Relaxed structures: Y4PtGa3

One point defect at a time was put into Y4PtGa3: Ga vacancy (site 1 of 3); Ga-on-Y antisite (next to 3 Ga and 4 Pt); Pt interstitial. The perfect cell has 32 atoms. Its lattice was held, and the atoms relaxed.

Y4PtGa3 (P1), relaxed in r2SCAN:
32
Lattice="0 8.6787 0 7.9304 -4.3394 0 1.9826 2.1697 -10.8968" pbc="T T T"
Y 1.983 2.17 -10.882
Y 5.948 2.17 -10.882
Y 1.983 6.509 -10.882
Y 5.948 6.509 -10.882
Pt 7.931 0 -10.219
Pt 3.966 4.339 -10.219
Pt 7.931 4.339 -10.219
Pt 3.966 8.679 -10.219
Ga 3.966 2.17 -8.484
Ga 7.931 2.17 -8.484
Ga 3.966 6.509 -8.484
Ga 7.931 6.509 -8.484
Y 5.948 0 -7.917
Y 1.983 4.339 -7.917
Y 5.948 4.339 -7.917
Y 1.983 8.679 -7.917
Y 7.93 -2.17 -5.424
Y 3.965 2.169 -5.424
Y 7.93 2.169 -5.424
Y 3.965 6.509 -5.424
Ga 5.947 0 -4.736
Ga 1.982 4.339 -4.736
Ga 5.947 4.339 -4.736
Ga 1.982 8.678 -4.736
Ga 3.965 0 -3.115
Ga 7.93 0 -3.115
Ga 3.965 4.34 -3.115
Ga 7.93 4.34 -3.115
Y 5.948 -2.169 -2.321
Y 1.982 2.17 -2.321
Y 5.948 2.17 -2.321
Y 1.982 6.509 -2.321

Y4PtGa3 (P1), relaxed in PBEsol:
32
Lattice="0 8.6 0.0001 7.8466 -4.3 0 1.9616 2.1499 -10.7694" pbc="T T T"
Y 1.962 2.15 -10.764
Y 5.885 2.15 -10.764
Y 1.962 6.45 -10.764
Y 5.885 6.45 -10.764
Pt 7.847 0 -10.081
Pt 3.924 4.3 -10.081
Pt 7.847 4.3 -10.081
Pt 3.924 8.6 -10.081
Ga 3.924 2.15 -8.4
Ga 7.847 2.15 -8.4
Ga 3.924 6.45 -8.4
Ga 7.847 6.45 -8.4
Y 5.885 0 -7.814
Y 1.962 4.3 -7.814
Y 5.885 4.3 -7.814
Y 1.962 8.6 -7.814
Y 7.846 -2.15 -5.378
Y 3.923 2.15 -5.378
Y 7.846 2.15 -5.378
Y 3.923 6.45 -5.378
Ga 5.885 0 -4.702
Ga 1.961 4.3 -4.702
Ga 5.885 4.3 -4.702
Ga 1.961 8.6 -4.702
Ga 3.923 0 -3.064
Ga 7.846 0 -3.064
Ga 3.923 4.301 -3.064
Ga 7.846 4.301 -3.064
Y 5.885 -2.15 -2.276
Y 1.961 2.15 -2.276
Y 5.885 2.15 -2.276
Y 1.961 6.45 -2.276

A neutral Ga vacancy (site 1 of 3) in Y4PtGa3 (P1), 32-atom cell, relaxed in r2SCAN:
31
Lattice="0 8.6787 0 7.9304 -4.3394 0 1.9826 2.1697 -10.8968" pbc="T T T"
Y 9.903 -2.166 -10.878
Y 1.998 6.505 -10.878
Y 5.947 6.506 -10.767
Pt 7.918 -0.007 -10.25
Pt 3.976 4.345 -10.259
Pt 3.976 8.672 -10.265
Pt 7.92 4.346 -10.248
Ga 3.958 2.155 -8.504
Ga 7.941 2.17 -8.497
Ga 3.962 6.524 -8.462
Ga 7.934 6.509 -8.455
Y 5.96 0.011 -7.912
Y 1.995 4.339 -7.923
Y 5.936 4.327 -7.904
Y 1.973 8.679 -7.934
Y 3.96 2.144 -5.47
Y 3.961 6.533 -5.45
Y 7.932 -2.171 -5.406
Y 7.937 2.17 -5.421
Ga 5.965 0.002 -4.737
Ga 2.025 4.337 -4.699
Ga 5.901 4.337 -4.696
Ga 1.965 8.678 -4.733
Ga 3.966 0.004 -3.111
Ga 7.942 0.001 -3.112
Ga 7.915 4.339 -3.112
Y 5.971 -2.159 -2.33
Y 1.956 2.16 -2.332
Y 5.979 2.158 -2.329
Y 1.954 6.522 -2.326
Y 3.963 0.003 -0.003

A neutral Ga vacancy (site 1 of 3) in Y4PtGa3 (P1), 32-atom cell, relaxed in PBEsol:
31
Lattice="0 8.6 0.0001 7.8466 -4.3 0 1.9616 2.1499 -10.7694" pbc="T T T"
Y 9.803 -2.145 -10.766
Y 1.966 6.444 -10.766
Y 5.887 6.446 -10.667
Pt 7.834 -0.009 -10.109
Pt 3.936 4.308 -10.112
Pt 7.836 4.308 -10.107
Pt 3.935 8.591 -10.125
Ga 3.917 2.135 -8.419
Ga 7.856 2.15 -8.403
Ga 3.918 6.465 -8.387
Ga 7.852 6.45 -8.372
Y 5.897 0.009 -7.811
Y 1.976 4.299 -7.812
Y 5.872 4.289 -7.796
Y 1.953 8.6 -7.829
Y 7.847 -2.152 -5.355
Y 3.918 2.118 -5.423
Y 7.852 2.151 -5.369
Y 3.92 6.482 -5.404
Ga 5.902 0.002 -4.698
Ga 2.019 4.298 -4.651
Ga 1.944 8.6 -4.694
Ga 5.82 4.297 -4.644
Ga 3.924 0.005 -3.067
Ga 7.852 0.001 -3.064
Ga 7.839 4.3 -3.063
Y 5.899 -2.149 -2.291
Y 5.907 2.148 -2.289
Y 1.945 2.152 -2.29
Y 1.943 6.452 -2.286
Y 3.925 0.004 -0.013

A neutral Ga-on-Y antisite (next to 3 Ga and 4 Pt) in Y4PtGa3 (P1), 32-atom cell, relaxed in r2SCAN:
32
Lattice="0 8.6787 0 7.9304 -4.3394 0 1.9826 2.1697 -10.8968" pbc="T T T"
Y 2.134 2.17 -10.89
Y 5.955 2.172 -10.873
Y 9.906 2.171 -10.865
Pt 4.052 4.339 -10.21
Pt 4.054 8.68 -10.218
Pt 8.021 0.06 -10.133
Pt 8.02 4.281 -10.135
Ga 7.939 6.51 -8.722
Ga 4.024 2.166 -8.497
Ga 7.894 2.17 -8.478
Ga 3.905 6.511 -8.458
Y 5.954 -0.076 -7.973
Y 5.954 4.416 -7.965
Y 2.01 4.318 -7.933
Y 2.006 8.701 -7.937
Y 7.919 -2.166 -5.46
Y 3.988 2.153 -5.398
Y 7.934 2.165 -5.418
Y 3.983 6.523 -5.403
Ga 1.967 4.331 -4.752
Ga 5.965 0 -4.703
Ga 5.981 4.339 -4.723
Ga 1.978 8.684 -4.725
Ga 3.959 4.337 -3.166
Ga 3.978 0.003 -3.081
Ga 7.921 -0.006 -3.082
Ga 7.945 4.346 -3.088
Y 2.017 2.209 -2.3
Y 2.013 6.47 -2.306
Y 5.921 -2.224 -2.237
Y 5.926 2.223 -2.243
Ga 3.335 4.337 -0.135

A neutral Ga-on-Y antisite (next to 3 Ga and 4 Pt) in Y4PtGa3 (P1), 32-atom cell, relaxed in PBEsol:
32
Lattice="0 8.6 0.0001 7.8466 -4.3 0 1.9616 2.1499 -10.7694" pbc="T T T"
Y 2.099 2.152 -10.763
Y 5.891 2.152 -10.758
Y 9.801 2.15 -10.748
Pt 4.013 4.304 -10.074
Pt 4.012 8.596 -10.081
Pt 7.889 0.046 -10.026
Pt 7.889 4.254 -10.026
Ga 7.836 6.45 -8.604
Ga 3.975 2.147 -8.399
Ga 7.831 2.149 -8.392
Ga 3.88 6.452 -8.395
Y 5.891 -0.061 -7.851
Y 1.984 4.277 -7.838
Y 5.889 4.361 -7.842
Y 1.98 8.623 -7.844
Y 7.831 -2.147 -5.422
Y 7.846 2.146 -5.37
Y 3.935 6.46 -5.358
Y 3.939 2.138 -5.347
Ga 5.899 -0.001 -4.671
Ga 1.938 4.292 -4.707
Ga 5.915 4.301 -4.678
Ga 1.951 8.606 -4.699
Ga 3.915 4.299 -3.109
Ga 3.93 0.003 -3.04
Ga 7.83 -0.005 -3.026
Ga 7.862 4.307 -3.034
Y 1.991 6.412 -2.253
Y 5.848 -2.205 -2.193
Y 1.997 2.188 -2.249
Y 5.852 2.206 -2.194
Ga 3.481 4.3 -0.155

A neutral Pt interstitial in Y4PtGa3 (P1), 32-atom cell, relaxed in r2SCAN:
33
Lattice="0 8.6787 0 7.9304 -4.3394 0 1.9826 2.1697 -10.8968" pbc="T T T"
Y 5.946 2.161 -10.892
Y 5.946 6.517 -10.885
Pt 7.879 -0.002 -10.293
Pt 3.96 4.341 -10.284
Pt 7.993 4.341 -10.291
Pt 3.96 8.676 -10.238
Ga 7.93 2.17 -8.532
Ga 7.933 6.509 -8.531
Ga 3.968 2.22 -8.448
Ga 3.969 6.46 -8.448
Y 1.832 4.342 -8.087
Y 6.1 4.34 -8.085
Y 5.94 -0.001 -7.936
Y 1.994 8.678 -7.942
Pt 3.966 4.335 -6.442
Y 7.93 -2.171 -5.442
Y 7.93 2.17 -5.444
Y 3.964 1.923 -5.323
Y 3.964 6.751 -5.322
Ga 6.035 0 -4.663
Ga 1.992 4.34 -4.71
Ga 5.934 4.34 -4.702
Ga 1.895 8.676 -4.665
Ga 7.958 0 -3.085
Ga 3.958 4.339 -3.093
Ga 7.912 4.342 -3.082
Ga 3.959 0.001 -3.016
Y 5.954 -2.161 -2.317
Y 1.978 2.163 -2.293
Y 5.95 2.162 -2.318
Y 1.977 6.518 -2.304
Y 0.006 4.349 -0.003
Y 7.926 4.333 -0.003

A neutral Pt interstitial in Y4PtGa3 (P1), 32-atom cell, relaxed in PBEsol:
33
Lattice="0 8.6 0.0001 7.8466 -4.3 0 1.9616 2.1499 -10.7694" pbc="T T T"
Pt 7.783 -0.002 -10.156
Pt 7.916 4.302 -10.154
Pt 3.92 4.302 -10.145
Pt 3.92 8.597 -10.087
Ga 7.847 2.15 -8.464
Ga 7.848 6.45 -8.465
Ga 3.924 2.212 -8.351
Ga 3.926 6.389 -8.352
Y 1.799 4.302 -7.983
Y 6.049 4.301 -7.978
Y 5.877 -0.001 -7.829
Y 1.973 8.599 -7.835
Pt 3.923 4.297 -6.355
Y 7.846 -2.151 -5.407
Y 7.847 2.151 -5.407
Y 3.923 1.89 -5.267
Y 3.922 6.706 -5.265
Ga 1.952 4.301 -4.677
Ga 5.891 4.301 -4.672
Ga 5.985 -0.001 -4.628
Ga 1.862 8.598 -4.628
Ga 3.918 4.299 -3.061
Ga 3.918 0.001 -2.969
Ga 7.876 0 -3.027
Ga 7.825 4.303 -3.024
Y 5.89 -2.138 -2.271
Y 1.957 2.14 -2.252
Y 5.889 2.139 -2.272
Y 1.957 6.462 -2.259
Y 3.909 -0.006 -0.003
Y 0.017 4.307 -0.013
Y 3.911 4.305 -0.006
Y 0.007 8.596 -0.013
